Relaxed structures: amorphous Si0.9Ge0.1O2 on GaN

The learned potential PET-MAD made the insulator by melting and quenching. DFT then relaxed each cell, the stacks only partly.

A periodic stack with two interfaces, and hydrogen caps where the channel is cut (Ga120Ge4H18N120O89Si36), relaxed in r2SCAN:
387
Lattice="9.5674 5.5237 0 -9.5674 5.5237 0 0 0 47.2567" pbc="T T T"
Ga 3.255 5.504 0.034
Ga -1.552 8.244 0.128
Ga 1.643 8.291 0.135
Ga 0.033 5.483 0.252
N 6.381 7.33 0.534
N -0.065 1.855 0.619
N 1.631 4.547 0.591
N -4.771 4.615 0.604
N -1.554 10.095 0.609
N 4.834 4.606 0.654
N -1.607 4.671 0.687
N -6.379 7.333 0.673
N 0.053 7.341 0.696
N -3.185 7.43 0.68
N 3.2 7.355 0.717
N 1.599 10.118 0.651
Ga 6.377 7.353 2.533
Ga -0.012 1.843 2.559
Ga -7.97 4.614 2.586
Ga -4.791 4.608 2.564
Ga -1.611 4.604 2.629
Ga 1.617 4.581 2.596
Ga 4.802 4.601 2.578
Ga 7.978 4.612 2.573
Ga -6.377 7.358 2.583
Ga -3.2 7.378 2.608
Ga 3.196 7.365 2.625
Ga 0.009 7.372 2.659
N 0 0 3.237
N -4.784 2.762 3.237
N -1.595 2.762 3.237
N 1.595 2.762 3.237
N 4.784 2.762 3.237
N -6.378 5.524 3.237
N -3.189 5.524 3.237
N 0 5.524 3.237
N 3.189 5.524 3.237
N 6.378 5.524 3.237
N -1.595 8.286 3.237
N 1.595 8.286 3.237
Ga 0 0 5.194
Ga -4.784 2.762 5.194
Ga -1.595 2.762 5.194
Ga 1.595 2.762 5.194
Ga 4.784 2.762 5.194
Ga -6.378 5.524 5.194
Ga -3.189 5.524 5.194
Ga 0 5.524 5.194
Ga 3.189 5.524 5.194
Ga 6.378 5.524 5.194
Ga -1.595 8.286 5.194
Ga 1.595 8.286 5.194
N -3.189 1.841 5.835
N 0 1.841 5.835
N 3.189 1.841 5.835
N -7.973 4.603 5.835
N -4.784 4.603 5.835
N -1.595 4.603 5.835
N 1.595 4.603 5.835
N 4.784 4.603 5.835
N 7.973 4.603 5.835
N -3.189 7.365 5.835
N 0 7.365 5.835
N 3.189 7.365 5.835
Ga -3.189 1.841 7.792
Ga 0 1.841 7.792
Ga 3.189 1.841 7.792
Ga -7.973 4.603 7.792
Ga -4.784 4.603 7.792
Ga -1.595 4.603 7.792
Ga 1.595 4.603 7.792
Ga 4.784 4.603 7.792
Ga 7.973 4.603 7.792
Ga -3.189 7.365 7.792
Ga 0 7.365 7.792
Ga 3.189 7.365 7.792
N 0 0 8.432
N -4.784 2.762 8.432
N -1.595 2.762 8.432
N 1.595 2.762 8.432
N 4.784 2.762 8.432
N -6.378 5.524 8.432
N -3.189 5.524 8.432
N 0 5.524 8.432
N 3.189 5.524 8.432
N 6.378 5.524 8.432
N -1.595 8.286 8.432
N 1.595 8.286 8.432
Ga 0 0 10.389
Ga -4.784 2.762 10.389
Ga -1.595 2.762 10.389
Ga 1.595 2.762 10.389
Ga 4.784 2.762 10.389
Ga -6.378 5.524 10.389
Ga -3.189 5.524 10.389
Ga 0 5.524 10.389
Ga 3.189 5.524 10.389
Ga 6.378 5.524 10.389
Ga -1.595 8.286 10.389
Ga 1.595 8.286 10.389
N -3.189 1.841 11.029
N 0 1.841 11.029
N 3.189 1.841 11.029
N -7.973 4.603 11.029
N -4.784 4.603 11.029
N -1.595 4.603 11.029
N 1.595 4.603 11.029
N 4.784 4.603 11.029
N 7.973 4.603 11.029
N -3.189 7.365 11.029
N 0 7.365 11.029
N 3.189 7.365 11.029
H -3.189 1.841 12.049
H 0 1.841 12.049
H 3.189 1.841 12.049
H -7.973 4.603 12.049
H -1.595 4.603 12.049
H 4.784 4.603 12.049
H -3.189 7.365 12.049
H 0 7.365 12.049
H 3.189 7.365 12.049
H -3.189 1.841 16.009
H 0 1.841 16.009
H 3.189 1.841 16.009
H -7.973 4.603 16.009
H -1.595 4.603 16.009
H 4.784 4.603 16.009
H -3.189 7.365 16.009
H 0 7.365 16.009
H 3.189 7.365 16.009
N -3.189 1.841 17.029
N 0 1.841 17.029
N 3.189 1.841 17.029
N -7.973 4.603 17.029
N -4.784 4.603 17.029
N -1.595 4.603 17.029
N 1.595 4.603 17.029
N 4.784 4.603 17.029
N 7.973 4.603 17.029
N -3.189 7.365 17.029
N 0 7.365 17.029
N 3.189 7.365 17.029
Ga 0 0 17.669
Ga -4.784 2.762 17.669
Ga -1.595 2.762 17.669
Ga 1.595 2.762 17.669
Ga 4.784 2.762 17.669
Ga -6.378 5.524 17.669
Ga -3.189 5.524 17.669
Ga 0 5.524 17.669
Ga 3.189 5.524 17.669
Ga 6.378 5.524 17.669
Ga -1.595 8.286 17.669
Ga 1.595 8.286 17.669
N 0 0 19.626
N -4.784 2.762 19.626
N -1.595 2.762 19.626
N 1.595 2.762 19.626
N 4.784 2.762 19.626
N -6.378 5.524 19.626
N -3.189 5.524 19.626
N 0 5.524 19.626
N 3.189 5.524 19.626
N 6.378 5.524 19.626
N -1.595 8.286 19.626
N 1.595 8.286 19.626
Ga -3.189 1.841 20.266
Ga 0 1.841 20.266
Ga 3.189 1.841 20.266
Ga -7.973 4.603 20.266
Ga -4.784 4.603 20.266
Ga -1.595 4.603 20.266
Ga 1.595 4.603 20.266
Ga 4.784 4.603 20.266
Ga 7.973 4.603 20.266
Ga -3.189 7.365 20.266
Ga 0 7.365 20.266
Ga 3.189 7.365 20.266
N -3.189 1.841 22.223
N 0 1.841 22.223
N 3.189 1.841 22.223
N -7.973 4.603 22.223
N -4.784 4.603 22.223
N -1.595 4.603 22.223
N 1.595 4.603 22.223
N 4.784 4.603 22.223
N 7.973 4.603 22.223
N -3.189 7.365 22.223
N 0 7.365 22.223
N 3.189 7.365 22.223
Ga 0 0 22.863
Ga -4.784 2.762 22.863
Ga -1.595 2.762 22.863
Ga 1.595 2.762 22.863
Ga 4.784 2.762 22.863
Ga -6.378 5.524 22.863
Ga -3.189 5.524 22.863
Ga 0 5.524 22.863
Ga 3.189 5.524 22.863
Ga 6.378 5.524 22.863
Ga -1.595 8.286 22.863
Ga 1.595 8.286 22.863
N 0 0 24.82
N -4.784 2.762 24.82
N -1.595 2.762 24.82
N 1.595 2.762 24.82
N 4.784 2.762 24.82
N -6.378 5.524 24.82
N -3.189 5.524 24.82
N 0 5.524 24.82
N 3.189 5.524 24.82
N 6.378 5.524 24.82
N -1.595 8.286 24.82
N 1.595 8.286 24.82
Ga -7.975 4.609 25.43
Ga -1.592 4.6 25.445
Ga -6.377 7.364 25.441
Ga -3.19 7.372 25.44
Ga 3.185 7.376 25.44
Ga -0.009 1.835 25.524
Ga -4.784 4.596 25.45
Ga 1.579 4.603 25.477
Ga 4.801 4.605 25.464
Ga 7.96 4.608 25.484
Ga -0.011 7.363 25.494
Ga 6.378 7.362 25.477
N -7.976 4.622 27.358
N -4.783 4.593 27.393
N -1.611 4.618 27.36
N 1.537 4.605 27.437
N 4.801 4.599 27.419
N 7.923 4.62 27.412
N -6.378 7.356 27.371
N -3.209 7.383 27.376
N 3.133 7.402 27.377
N 6.357 7.368 27.4
N -0.037 7.382 27.514
N -0.027 1.82 27.561
Ga -3.208 5.537 27.906
Ga 3.164 5.527 27.941
Ga 4.761 2.761 27.963
Ga -6.381 5.515 27.999
Ga 1.557 8.338 27.951
Ga -1.668 2.786 28.104
Ga 1.612 2.757 28.074
Ga -0.055 5.513 28.141
Ga -1.637 8.346 28.124
Ga 4.775 8.284 28.057
Ga -0.027 10.966 28.102
Ga 6.367 5.565 28.158
O 0.084 9.942 29.636
O 3.451 5.616 29.693
O 2.079 2.73 29.82
O -2.006 3.268 29.838
O -6.342 5.31 29.768
O 4.621 8.072 29.834
O -0.479 5.447 29.935
O -3.097 5.792 29.852
O 6.632 5.908 29.921
O -2.193 8.302 29.874
O -4.785 7.979 29.986
Si -1.822 4.721 30.463
Si 3.657 6.989 30.494
Si -3.289 7.359 30.518
O 2.177 7.705 30.661
Si 3.269 2.678 30.861
Si -6.604 5.429 31.326
Si 0.068 9.967 31.261
Ge 6.829 5.789 31.63
O 3.278 3.946 31.803
O -8.126 5.141 31.758
O -6.285 6.936 31.831
O 8.452 5.285 31.933
O 0.09 8.462 31.889
O -2.139 4.774 32.046
O 4.068 6.51 31.984
O -3.195 7.14 32.104
Si 1.457 7.633 32.142
O -5.61 4.483 32.172
O 5.755 4.572 32.32
Si 4.203 4.998 32.564
O 1.249 6.078 32.572
O 6.576 7.192 32.648
Si -2.431 6.036 33.041
O 2.367 8.281 33.316
Si -6.026 3.843 33.604
O -1 6.485 33.609
Si 0.364 5.62 33.847
O 0.14 4.02 33.95
Si -3.404 2.143 34.148
O 3.733 5.006 34.096
O -4.64 3.215 34.158
O 0.447 1.394 34.274
O -3.251 5.742 34.398
O -6.712 5.005 34.537
O -1.987 2.691 34.753
Si -0.358 2.724 34.816
O 5.609 6.506 35.148
Ge -8.167 5.727 35.183
O 0.993 6.184 35.225
Si 4.54 5.331 35.456
O 0.271 10.02 35.678
O 5.378 4.026 35.842
Si -2.818 5.898 35.965
O -1.259 5.603 36.338
O 0.04 2.876 36.39
O -3.168 7.347 36.518
O 3.458 5.588 36.627
Si 0.179 6.327 36.621
O -7.618 6.559 36.614
O -3.698 4.753 36.72
Si -3.337 8.863 37.007
O -0.016 7.841 37.077
Si -0.319 9.416 37.062
O -1.917 9.619 37.128
Si 1.159 2.228 37.383
O 2.282 3.346 37.693
Si 2.532 4.948 37.8
O 1.062 5.629 37.782
O 5.453 3.376 38.416
Ge -3.43 4.397 38.385
O 0.348 10.102 38.362
O 0.415 1.646 38.709
O -2.676 5.84 39.034
O -3.879 3.004 39.099
O 3.319 5.192 39.193
Si 0.151 0.221 39.472
Ge 4.633 4.181 39.721
O 8.264 5.556 40.138
O 5.718 5.142 40.621
O 3.935 2.956 40.72
O -8.369 5.586 40.668
Si -2.438 5.988 40.66
O -0.937 6.608 40.867
O 1.762 7.453 41.086
O -2.762 4.492 41.167
Si 7.069 5.787 41.199
O -2.666 1.85 41.291
O -3.517 7.009 41.294
O -5.969 5.968 41.413
O 4.439 8.436 41.478
Si -3.521 3.138 41.694
Si 0.443 6.723 41.727
Si -5.08 7.286 41.657
Si -7.434 5.529 41.97
Si 2.938 8.164 42.014
O 0.85 5.235 42.157
O 2.285 9.544 42.502
O 7.338 5.142 42.679
O 0.127 7.545 43.135
O -8.042 6.379 43.2
O -5.294 7.623 43.212
O -3.228 3.3 43.301
O 3.067 7.205 43.322
O -0.485 3.51 43.526
Si 0.871 4.402 43.545
O 4.911 4.568 43.505
O 2.348 3.819 43.607
O -2.007 5.633 43.728
Si 6.487 4.456 43.89
O -2.738 8.348 43.881
Si 3.86 3.441 44.043
Si -1.971 3.973 44.048
Si -2.515 6.924 44.575
Si 0.326 7.1 44.655
O 0.622 5.504 44.808
Si -8.095 6.309 44.838
Si 3.227 7.319 44.907
O 1.283 2.296 45.444
O 6.736 5.067 45.356
O -9.362 5.428 45.382
O -6.719 5.654 45.404
O 1.595 7.849 45.425
O 3.364 5.859 45.521
O -1.088 7.375 45.496
O 4.235 8.393 45.492
O 4.059 3.16 45.597
O -2.091 3.618 45.605
O -3.581 6.363 45.607
Ga 6.409 5.453 47.119
Ga 1.608 2.674 47.186
Ga -4.79 2.77 47.238
Ga -1.625 2.827 47.198
Ga 4.737 2.762 47.225
Ga -9.566 5.522 47.185
Ga -6.375 5.521 47.17
Ga -3.216 5.578 47.242

A periodic stack with two interfaces, and hydrogen caps where the channel is cut (Ga120Ge4H18N120O89Si36), relaxed in r2SCAN:
387
Lattice="9.5674 5.5237 0 -9.5674 5.5237 0 0 0 48.1416" pbc="T T T"
Ga 6.365 5.399 0.05
Ga 3.068 5.591 0.012
Ga -6.332 5.505 0.055
Ga -3.163 5.446 0.17
Ga 4.761 8.239 0.157
Ga 1.563 2.69 0.26
N -7.938 4.613 0.54
N 6.422 7.319 0.524
N -3.21 7.359 0.525
N 0.012 1.7 0.613
N 1.531 4.551 0.581
N -1.583 4.52 0.689
N -4.783 4.576 0.715
N 4.647 4.634 0.676
N -6.366 7.339 0.654
N 3.116 7.391 0.683
N -1.663 10.037 0.705
N -0.035 7.256 0.773
Ga -3.18 7.385 2.534
Ga 1.586 10.127 2.522
Ga -3.167 1.832 2.552
Ga -0.016 1.805 2.57
Ga -4.788 4.604 2.647
Ga -1.578 4.593 2.602
Ga 1.581 4.616 2.584
Ga 4.764 4.607 2.597
Ga -6.365 7.358 2.616
Ga -0.006 7.36 2.629
Ga 3.168 7.369 2.607
Ga -1.59 10.113 2.589
N 0 0 3.237
N -4.784 2.762 3.237
N -1.595 2.762 3.237
N 1.595 2.762 3.237
N 4.784 2.762 3.237
N -6.378 5.524 3.237
N -3.189 5.524 3.237
N 0 5.524 3.237
N 3.189 5.524 3.237
N 6.378 5.524 3.237
N -1.595 8.286 3.237
N 1.595 8.286 3.237
Ga 0 0 5.194
Ga -4.784 2.762 5.194
Ga -1.595 2.762 5.194
Ga 1.595 2.762 5.194
Ga 4.784 2.762 5.194
Ga -6.378 5.524 5.194
Ga -3.189 5.524 5.194
Ga 0 5.524 5.194
Ga 3.189 5.524 5.194
Ga 6.378 5.524 5.194
Ga -1.595 8.286 5.194
Ga 1.595 8.286 5.194
N -3.189 1.841 5.835
N 0 1.841 5.835
N 3.189 1.841 5.835
N -7.973 4.603 5.835
N -4.784 4.603 5.835
N -1.595 4.603 5.835
N 1.595 4.603 5.835
N 4.784 4.603 5.835
N 7.973 4.603 5.835
N -3.189 7.365 5.835
N 0 7.365 5.835
N 3.189 7.365 5.835
Ga -3.189 1.841 7.792
Ga 0 1.841 7.792
Ga 3.189 1.841 7.792
Ga -7.973 4.603 7.792
Ga -4.784 4.603 7.792
Ga -1.595 4.603 7.792
Ga 1.595 4.603 7.792
Ga 4.784 4.603 7.792
Ga 7.973 4.603 7.792
Ga -3.189 7.365 7.792
Ga 0 7.365 7.792
Ga 3.189 7.365 7.792
N 0 0 8.432
N -4.784 2.762 8.432
N -1.595 2.762 8.432
N 1.595 2.762 8.432
N 4.784 2.762 8.432
N -6.378 5.524 8.432
N -3.189 5.524 8.432
N 0 5.524 8.432
N 3.189 5.524 8.432
N 6.378 5.524 8.432
N -1.595 8.286 8.432
N 1.595 8.286 8.432
Ga 0 0 10.389
Ga -4.784 2.762 10.389
Ga -1.595 2.762 10.389
Ga 1.595 2.762 10.389
Ga 4.784 2.762 10.389
Ga -6.378 5.524 10.389
Ga -3.189 5.524 10.389
Ga 0 5.524 10.389
Ga 3.189 5.524 10.389
Ga 6.378 5.524 10.389
Ga -1.595 8.286 10.389
Ga 1.595 8.286 10.389
N -3.189 1.841 11.029
N 0 1.841 11.029
N 3.189 1.841 11.029
N -7.973 4.603 11.029
N -4.784 4.603 11.029
N -1.595 4.603 11.029
N 1.595 4.603 11.029
N 4.784 4.603 11.029
N 7.973 4.603 11.029
N -3.189 7.365 11.029
N 0 7.365 11.029
N 3.189 7.365 11.029
H -3.189 1.841 12.049
H 0 1.841 12.049
H 3.189 1.841 12.049
H -7.973 4.603 12.049
H -1.595 4.603 12.049
H 4.784 4.603 12.049
H -3.189 7.365 12.049
H 0 7.365 12.049
H 3.189 7.365 12.049
H -3.189 1.841 16.009
H 0 1.841 16.009
H 3.189 1.841 16.009
H -7.973 4.603 16.009
H -1.595 4.603 16.009
H 4.784 4.603 16.009
H -3.189 7.365 16.009
H 0 7.365 16.009
H 3.189 7.365 16.009
N -3.189 1.841 17.029
N 0 1.841 17.029
N 3.189 1.841 17.029
N -7.973 4.603 17.029
N -4.784 4.603 17.029
N -1.595 4.603 17.029
N 1.595 4.603 17.029
N 4.784 4.603 17.029
N 7.973 4.603 17.029
N -3.189 7.365 17.029
N 0 7.365 17.029
N 3.189 7.365 17.029
Ga 0 0 17.669
Ga -4.784 2.762 17.669
Ga -1.595 2.762 17.669
Ga 1.595 2.762 17.669
Ga 4.784 2.762 17.669
Ga -6.378 5.524 17.669
Ga -3.189 5.524 17.669
Ga 0 5.524 17.669
Ga 3.189 5.524 17.669
Ga 6.378 5.524 17.669
Ga -1.595 8.286 17.669
Ga 1.595 8.286 17.669
N 0 0 19.626
N -4.784 2.762 19.626
N -1.595 2.762 19.626
N 1.595 2.762 19.626
N 4.784 2.762 19.626
N -6.378 5.524 19.626
N -3.189 5.524 19.626
N 0 5.524 19.626
N 3.189 5.524 19.626
N 6.378 5.524 19.626
N -1.595 8.286 19.626
N 1.595 8.286 19.626
Ga -3.189 1.841 20.266
Ga 0 1.841 20.266
Ga 3.189 1.841 20.266
Ga -7.973 4.603 20.266
Ga -4.784 4.603 20.266
Ga -1.595 4.603 20.266
Ga 1.595 4.603 20.266
Ga 4.784 4.603 20.266
Ga 7.973 4.603 20.266
Ga -3.189 7.365 20.266
Ga 0 7.365 20.266
Ga 3.189 7.365 20.266
N -3.189 1.841 22.223
N 0 1.841 22.223
N 3.189 1.841 22.223
N -7.973 4.603 22.223
N -4.784 4.603 22.223
N -1.595 4.603 22.223
N 1.595 4.603 22.223
N 4.784 4.603 22.223
N 7.973 4.603 22.223
N -3.189 7.365 22.223
N 0 7.365 22.223
N 3.189 7.365 22.223
Ga 0 0 22.863
Ga -4.784 2.762 22.863
Ga -1.595 2.762 22.863
Ga 1.595 2.762 22.863
Ga 4.784 2.762 22.863
Ga -6.378 5.524 22.863
Ga -3.189 5.524 22.863
Ga 0 5.524 22.863
Ga 3.189 5.524 22.863
Ga 6.378 5.524 22.863
Ga -1.595 8.286 22.863
Ga 1.595 8.286 22.863
N 0 0 24.82
N -4.784 2.762 24.82
N -1.595 2.762 24.82
N 1.595 2.762 24.82
N 4.784 2.762 24.82
N -6.378 5.524 24.82
N -3.189 5.524 24.82
N 0 5.524 24.82
N 3.189 5.524 24.82
N 6.378 5.524 24.82
N -1.595 8.286 24.82
N 1.595 8.286 24.82
Ga -3.176 1.835 25.448
Ga 0.004 1.84 25.441
Ga 3.199 1.859 25.426
Ga -1.589 4.607 25.444
Ga 3.179 7.349 25.416
Ga -3.198 7.364 25.394
Ga -7.969 4.627 25.521
Ga -4.777 4.624 25.459
Ga 1.602 4.615 25.477
Ga 7.969 4.616 25.484
Ga -0.003 7.377 25.519
Ga 4.787 4.596 25.553
N 3.227 1.938 27.313
N -3.188 7.33 27.26
N 3.198 7.358 27.331
N -3.175 1.89 27.414
N 0.01 1.874 27.354
N -1.561 4.621 27.366
N 1.616 4.67 27.414
N 7.968 4.665 27.427
N -4.745 4.638 27.48
N -7.92 4.714 27.542
N 4.811 4.598 27.58
N -0.002 7.455 27.554
Ga 4.758 8.297 27.792
Ga 1.621 2.806 27.937
Ga -1.545 2.814 27.968
Ga -3.102 5.578 28.046
Ga -1.721 8.357 27.997
Ga -0.015 0.079 28.122
Ga -0.003 5.552 28.082
Ga -6.275 5.705 28.083
Ga -4.679 8.198 28.136
Ga 1.684 8.359 28.105
Ga 3.191 5.556 28.162
Ga 6.396 5.569 28.213
O -5.247 6.643 29.497
O -2.953 8.524 29.515
O 1.66 2.464 29.687
O -2.445 5.924 29.725
O 2.505 8.452 29.737
O -0.434 0.272 29.892
O -1.318 2.798 29.892
O 0.13 5.295 29.868
O 6.559 6.227 29.926
O 3.166 5.902 29.952
Si -1.592 1.196 30.514
Si -2.537 7.312 30.557
Si 2.766 7.225 30.789
Ge -0.467 4.132 30.946
O -1.065 7.81 31.056
Si -5.268 6.735 31.154
Si 1.843 2.489 31.266
O 3.432 2.506 31.62
O -6.066 5.385 31.642
O -3.741 7.048 31.639
O 1.401 7.035 31.689
O 0.99 9.585 31.746
O 3.934 7.732 31.805
O 1.244 1.124 31.894
O 0.95 3.674 31.881
Si 0.258 8.139 31.965
O -1.575 1.523 32.102
Si -7.604 5.26 32.248
O -1.613 4.186 32.261
Si -1.909 2.795 33.093
Si 4.646 7.563 33.245
O -3.502 2.814 33.33
O 4.91 5.945 33.375
O -0.344 8.108 33.456
O 7.28 4.556 33.682
O -7.454 5.185 33.842
Si 5.943 5.227 34.37
O 3.699 8.215 34.39
Si -1.176 9.095 34.41
O -1.032 2.683 34.46
O -0.123 10.074 35.136
Si -8.265 5.293 35.228
O 5.345 4.044 35.31
O 6.331 6.436 35.407
O -1.993 8.16 35.458
O 0.986 1.318 35.613
Si -0.269 2.33 35.864
Ge 3.343 8.655 36.034
O -7.29 4.507 36.261
Si -3.101 8.955 36.334
O 0.24 3.667 36.624
O 2.621 7.204 36.642
O -1.276 1.626 36.928
O -4.79 3.557 36.936
Si 6.985 6.221 36.871
O 7.31 4.645 37.013
O 0.155 6.283 37.413
O -3.865 8.139 37.436
Si 0.459 4.713 37.83
Si 1.715 6.7 37.889
O -3.725 5.691 38.141
O 5.958 6.543 38.071
O 2.033 5.074 38.182
Si -4.59 4.336 38.334
Si -4.036 7.176 38.68
O -6.007 4.706 39.035
O -5.594 7.277 39.13
O 1.781 7.701 39.12
O -0.338 4.308 39.186
O -3.75 3.486 39.387
Si 5.936 6.162 39.633
O 6.428 4.651 39.861
Si -6.353 6.049 39.853
O -7.947 6.23 39.932
O -3.079 7.58 39.932
O 4.435 6.508 40.206
O -2.596 1.554 40.498
Si -3.147 3.055 40.803
Si -0.442 3.971 40.754
Si -3.103 8.906 40.856
O -0.002 2.449 40.96
Si 0.664 1.038 41.194
O -1.987 4.068 41.256
O 9.171 5.385 41.431
O -5.747 5.997 41.374
O 5.072 3.45 41.672
Si 4.155 7.173 41.668
O 0.459 4.867 41.763
O -4.332 2.859 41.907
O -1.899 8.911 41.938
O 2.703 7.799 41.995
O 1.564 1.12 42.545
O 2.755 3.895 42.631
Si -0.761 9.856 42.599
O 4.408 5.935 42.694
Si 4.302 4.313 42.765
Si -6.521 6.072 42.783
O 0.537 8.962 42.997
Si 1.335 4.508 43.074
Si 2.109 8.704 43.197
O -6.632 4.567 43.351
O 8.285 5.099 43.93
O 1.551 5.852 43.941
O -5.789 6.957 43.905
O 0.654 3.469 44.097
O 4.948 3.98 44.212
O -1.54 2.21 44.377
O -1.538 4.879 44.49
O 2.518 8.111 44.665
Si -0.735 3.494 44.912
O 6.139 6.221 44.997
Si 7.777 6.243 44.97
O -3.497 6.747 45.086
Ge 2.359 6.515 45.314
Si -5.108 6.953 45.358
Ge -4.79 4.04 45.512
Si 5.226 4.969 45.453
Si -2.312 5.758 45.598
O 3.744 5.556 45.989
O -5.693 5.568 46.178
O 4.068 2.603 46.348
O -0.513 3.49 46.52
O -3.219 4.633 46.462
O 8.399 6.167 46.459
O 4.295 8.262 46.522
O 6.064 4.31 46.655
O -1.342 6.446 46.676
O 1.528 6.511 46.828
O -0.033 9.056 46.938
Ga -0.15 10.798 47.864
Ga -1.464 2.71 48.028
Ga -0.087 5.539 48.028
Ga -1.462 8.218 48.007
Ga 1.391 8.24 48.033
Ga 4.774 2.835 48.069
